Relaxed surfaces of Ca5Si3 (I4/mcm)

Miller indices refer to the conventional cell with roughly a = 7.6 Å, c = 14.9 Å. A slab's termination, or an adsorbate's site, needn't be the most stable one. Unless it was free, the lattice is the bulk crystal's, which may come from another functional.

A (102) slab (40 Ca and 24 Si atoms), relaxed in r2SCAN:
64
Lattice="7.6439 0 0 0 21.2513 0 0 0 24.1754" pbc="T T F"
Ca 2.653 8.121 7.607
Ca 4.991 18.747 7.607
Si 4.754 0.587 7.662
Si 2.89 11.213 7.662
Ca 5.92 3.267 7.928
Ca 1.724 13.893 7.928
Ca 7.605 0.075 8.211
Ca 0.039 10.701 8.211
Ca 6.175 7.324 8.378
Ca 1.469 17.95 8.378
Si 3.879 5.372 8.454
Si 3.765 15.997 8.454
Ca 2.622 2.475 8.617
Si 4.743 10.025 8.613
Ca 5.022 13.101 8.617
Si 2.9 20.651 8.613
Si 0.848 8.46 10.036
Si 6.795 19.086 10.036
Ca 1.377 5.404 10.224
Ca 6.267 16.029 10.224
Ca 5.16 0.42 10.612
Si 0.025 2.495 10.589
Ca 2.484 11.046 10.612
Si 7.619 13.121 10.589
Ca 3.848 7.765 10.725
Ca 3.796 18.391 10.725
Ca 5.22 4.656 11.068
Ca 2.424 15.282 11.068
Si 6.808 7.247 11.317
Ca 6.264 10.271 11.284
Si 0.836 17.872 11.317
Ca 1.38 20.897 11.284
Ca 2.442 2.732 12.891
Si 2.986 5.756 12.859
Ca 5.202 13.357 12.891
Si 4.658 16.382 12.859
Ca 1.398 8.347 13.108
Ca 6.246 18.973 13.108
Ca 0.026 5.238 13.45
Ca 7.618 15.863 13.45
Ca 6.306 1.957 13.563
Si 3.847 10.508 13.586
Ca 1.338 12.583 13.563
Si 3.797 21.133 13.586
Ca 5.199 7.599 13.951
Ca 2.445 18.225 13.951
Si 4.67 4.543 14.14
Si 2.974 15.168 14.14
Si 0.921 2.978 15.563
Ca 6.444 10.528 15.559
Si 6.722 13.604 15.563
Ca 1.2 21.153 15.559
Si 0.057 7.631 15.721
Si 7.587 18.257 15.721
Ca 2.353 5.679 15.797
Ca 5.291 16.304 15.797
Ca 3.861 2.302 15.964
Ca 3.783 12.927 15.964
Ca 2.098 9.736 16.247
Ca 5.546 20.361 16.247
Si 6.712 1.79 16.513
Si 0.932 12.416 16.513
Ca 6.475 4.882 16.569
Ca 1.169 15.507 16.569

A (312) slab (50 Ca and 30 Si atoms), relaxed in r2SCAN:
80
Lattice="9.1482 0 0 -3.6258 20.5212 0 0 0 26.5153" pbc="T T F"
Ca -0.902 10.681 7.748
Ca 1.432 7.082 7.879
Si 5.74 12.233 7.972
Si -2.65 17.68 8.21
Ca 3.612 18.53 8.288
Ca 6.432 4.153 8.495
Si 4.249 6.366 8.489
Ca 4.643 9.376 8.614
Ca -0.804 14.151 8.638
Ca 5.12 15.137 8.591
Ca 2.781 12.599 8.722
Si 7.423 1.065 8.779
Si 1.656 9.806 9.102
Ca -2.616 20.429 9.291
Ca 2.666 4.258 9.772
Si 2.437 15.849 9.904
Ca -0.315 17.344 9.937
Si -0.224 5.544 10.021
Ca 4.783 0.71 10.087
Si 0.394 11.594 10.214
Ca -0.549 8.588 10.839
Ca 6.529 11.981 10.778
Si 3.911 20.302 10.817
Ca 2.803 7.474 10.924
Ca 5.948 6.279 11.011
Ca 5.536 17.652 11.016
Ca 8.088 2.796 11.226
Si -2.06 15.058 11.162
Si 5.045 3.312 11.457
Ca 0.762 14.102 11.861
Ca 2.825 10.734 12.033
Si -0.629 19.579 12.126
Si 5.704 9.261 12.161
Ca 2.277 18.068 12.166
Ca 4.264 14.691 12.327
Si 3.675 4.947 12.594
Ca 0.674 5.476 12.899
Ca 2.681 2.084 13.063
Si -2.038 13.727 13.193
Ca 5.955 0.859 13.258
Si 1.174 8.513 13.322
Ca -0.432 11.12 13.258
Ca -3.545 20.156 13.452
Ca -1.538 16.764 13.616
Si 4.609 17.293 13.922
Ca 4.02 7.549 14.188
Ca 6.007 4.172 14.349
Si -0.236 2.661 14.39
Si 2.579 12.979 14.354
Ca 5.459 11.506 14.482
Ca 7.522 8.138 14.654
Si 3.239 18.928 15.058
Ca 0.196 19.444 15.29
Si 1.195 7.182 15.353
Ca 2.748 4.588 15.5
Ca 2.336 15.961 15.504
Ca 5.481 14.766 15.591
Si 4.373 1.938 15.698
Ca 1.754 10.259 15.737
Ca -0.316 13.652 15.676
Si -1.259 10.646 16.302
Ca 7.126 1.009 16.428
Si -0.64 16.696 16.495
Ca -0.55 4.896 16.578
Si 5.847 6.391 16.611
Ca 5.618 17.982 16.743
Ca 1.751 1.811 17.224
Si 6.628 12.434 17.413
Si 4.487 0.653 17.736
Ca 5.503 9.641 17.794
Ca 3.164 7.103 17.924
Ca -0.06 8.089 17.877
Ca 3.641 12.864 17.901
Si 4.034 15.874 18.027
Ca 1.851 18.087 18.021
Ca 4.672 3.71 18.227
Si 1.785 4.56 18.306
Si 2.543 10.007 18.543
Ca -2.297 15.158 18.636
Ca 0.038 11.559 18.768

A (215) slab (50 Ca and 30 Si atoms), relaxed in r2SCAN with the first 29 atoms held:
80
Lattice="14.1615 0 0 -3.8467 13.6291 0 0 0 25.9159" pbc="T T F"
Ca 13.454 0.352 10.894
Si 1.494 8.886 11.112
Ca 3.595 6.629 11.203
Si 4.02 12.443 11.227
Si 3.986 3.414 11.42
Ca 6.797 11.228 11.394
Ca 0.785 3.877 11.703
Ca 12.099 5.848 11.979
Ca 9.25 7.82 12.255
Si 6.049 8.283 12.537
Ca 3.238 0.469 12.563
Si 2.169 12.883 12.731
Si 8.541 2.811 12.845
Ca 6.441 5.068 12.755
Ca 3.418 10.091 13.128
Ca 0 10.718 13.096
Ca 10.744 11.345 13.063
Si 9.467 4.996 13.347
Ca 11.568 2.739 13.437
Si -2.169 8.553 13.461
Ca 0.608 7.338 13.629
Si 8.112 13.152 13.655
Ca 4.911 13.615 13.937
Ca 5.91 1.958 14.213
Ca 3.061 3.93 14.489
Si -0.14 4.393 14.772
Ca 7.364 10.207 14.798
Ca 0.252 1.177 14.989
Si 10.142 8.992 14.965
Ca -3.67 13.55 7.747
Ca 11.217 2.021 7.871
Ca 1.818 8.162 8.177
Si 4.411 6.772 8.342
Ca 4.761 12.954 8.291
Si 8.262 2.339 8.535
Ca 5.815 4.162 8.548
Si 6.795 10.673 8.463
Ca 2.216 4.809 8.684
Ca -1.502 5.591 8.662
Si 7.82 12.771 8.722
Si -0.025 2.707 8.83
Ca 7.229 7.758 8.979
Ca 9.701 10.321 9.019
Ca 2.722 1.448 9.478
Si 10.27 7.338 9.508
Ca 4.392 9.574 9.836
Ca 1.196 11.738 10.063
Ca 9.426 4.473 10.213
Si -1.994 12.259 10.254
Si 12.281 3.162 10.438
Si 0.585 6.702 10.499
Ca -1.515 8.972 10.473
Ca 6.592 1.563 10.844
Ca 10.027 1.028 10.861
Si -1.53 12.527 15.168
Ca 7.997 6.747 15.329
Ca 11.449 6.241 15.357
Ca 4.507 7.412 15.418
Si 3.25 1.099 15.688
Si 5.767 4.615 15.722
Si 1.893 9.281 15.666
Ca 1.516 12.444 15.703
Ca 8.575 3.281 15.993
Ca -1.183 9.695 16.093
Ca 9.759 11.878 16.39
Si 7.742 0.372 16.709
Ca 1.474 6.661 16.994
Si 3.921 4.956 17.29
Si 6.456 8.646 17.305
Ca 4.333 10.809 17.258
Ca 6.87 13.62 17.309
Ca 1.57 3.072 17.399
Ca 5.345 2.197 17.533
Ca 12.172 3.641 17.617
Si 9.718 5.432 17.645
Si 13.567 1.043 17.848
Si 7.392 10.676 17.784
Ca 9.447 8.42 17.896
Ca -1.838 13.353 18.035
Ca 6.664 5.833 18.31

A (105) slab (40 Ca and 24 Si atoms), relaxed in r2SCAN with the first 28 atoms held:
64
Lattice="7.6439 0 0 -3.822 20.4856 0 0 0 28.1416" pbc="T T F"
Ca 1.383 5.674 11.989
Si -2.965 20.379 12.021
Ca -1.383 13.984 12.289
Ca 0 19.58 12.33
Ca 5.205 4.689 12.37
Si 2.965 18.78 12.638
Ca 2.439 13 12.67
Si 3.822 7.554 13.018
Ca 2.439 2.109 13.366
Si -0.857 16.814 13.398
Ca 6.261 1.124 13.747
Ca 5.205 10.419 13.666
Ca 3.822 16.014 13.707
Ca 1.383 9.434 14.047
Si 0.857 15.214 14.015
Si 0 3.989 14.395
Ca -2.439 19.029 14.743
Si 4.679 13.249 14.775
Ca 6.261 6.853 15.043
Ca 0 12.449 15.084
Ca 1.383 18.044 15.124
Ca 2.439 5.869 15.424
Si 2.965 11.649 15.392
Si 3.822 0.423 15.772
Ca -1.383 15.464 16.12
Si -0.857 9.683 16.152
Ca 5.205 3.288 16.42
Ca 3.822 8.884 16.461
Si 0.001 1.687 8.053
Ca 1.173 4.335 8.153
Ca 5.296 3.251 8.539
Ca 2.351 0.778 9.426
Si 0.92 7.11 9.44
Si -0.94 5.675 9.849
Ca 3.788 6.388 9.783
Ca 2.559 20.257 9.826
Si 3.015 3.564 10.547
Ca 2.064 9.545 10.608
Ca -0.009 2.723 10.933
Si 3.832 14.854 10.879
Ca -2.532 17.453 10.906
Ca -1.223 8.437 11.058
Si 4.619 1.867 11.234
Ca 1.466 16.474 11.279
Si 0.023 11.074 12.056
Ca 2.557 14.624 16.506
Ca 1.35 2.262 16.676
Si 0.79 8.035 16.808
Si 3.871 17.356 16.782
Si 4.669 6.038 17.559
Ca 5.127 11.824 17.609
Ca -0.005 5.252 17.738
Ca 2.609 20.009 17.756
Ca 1.423 10.831 17.951
Si 2.959 4.44 18.229
Ca -1.733 18.964 18.154
Ca 3.787 1.555 18.949
Si 6.723 2.374 18.921
Ca -1.477 8.367 18.937
Si 0.933 0.88 19.277
Ca 2.485 7.371 19.293
Si 3.785 9.964 19.348
Ca 5.233 4.661 20.17
Ca 1.278 3.515 20.514

A (211) slab (40 Ca and 24 Si atoms), relaxed in r2SCAN with the first 23 atoms held:
64
Lattice="9.1482 0 0 -0.4323 14.1549 0 0 0 28.2019" pbc="T T F"
Ca 8.052 3.563 11.906
Si 7.551 0.52 11.961
Si 5.074 4.109 12.132
Ca 8.716 12.091 12.505
Si 3.642 5.918 12.879
Ca 0.664 6.464 13.105
Si 1.164 9.507 13.05
Si 2.545 14.106 13.338
Ca 5.463 12.7 13.565
Ca 2.701 3.145 13.85
Ca 3.977 8.706 14.031
Ca 5.955 1.966 14.171
Ca 7.5 9.381 14.31
Ca 0.06 0.788 14.491
Ca 6.015 5.388 14.777
Si 8.932 3.982 15.003
Ca 1.665 11.624 15.237
Si 1.164 8.581 15.291
Si 7.836 12.17 15.462
Ca 2.761 5.997 15.836
Si 6.403 13.978 16.209
Ca 3.857 0.37 16.435
Si 4.358 3.413 16.38
Ca 0.197 0.219 7.716
Ca 1.581 7.427 7.805
Ca 2.99 13.174 8.206
Ca 0.119 3.634 8.517
Si 4.239 6.576 8.534
Si 2.648 1.953 8.635
Ca 5.273 3.703 8.583
Ca 4.797 9.448 8.555
Si 1.984 10.313 8.773
Si 0.434 12.012 9.419
Si 7.461 1.46 9.624
Ca 6.614 12.546 9.912
Si -0.02 6.129 10.149
Ca 2.711 4.709 10.324
Ca 8.662 9.245 10.481
Ca 1.176 0.638 10.851
Ca 6.064 6.657 10.858
Ca 2.813 8.04 10.864
Ca 4.707 1.32 11.007
Ca 2.873 11.468 11.458
Si 5.768 10.04 11.64
Si 5.744 7.994 16.758
Ca 8.59 6.563 16.899
Ca 7.237 2.631 17.318
Ca 8.678 10.034 17.478
Ca 5.428 11.404 17.455
Ca 1.648 3.297 17.654
Ca 2.86 8.874 17.851
Ca -0.37 13.394 18.037
Si 2.396 12.048 18.238
Si 4.473 2.408 18.595
Ca 4.783 5.412 18.58
Si 1.92 6.166 18.76
Ca 6.496 0.152 19.644
Si 9.035 1.885 19.551
Si 0.392 7.739 19.585
Ca 6.701 8.635 19.776
Si 7.247 11.476 19.775
Ca 2.525 0.635 19.927
Ca 0.065 4.714 20.437
Ca 0.783 10.727 20.51
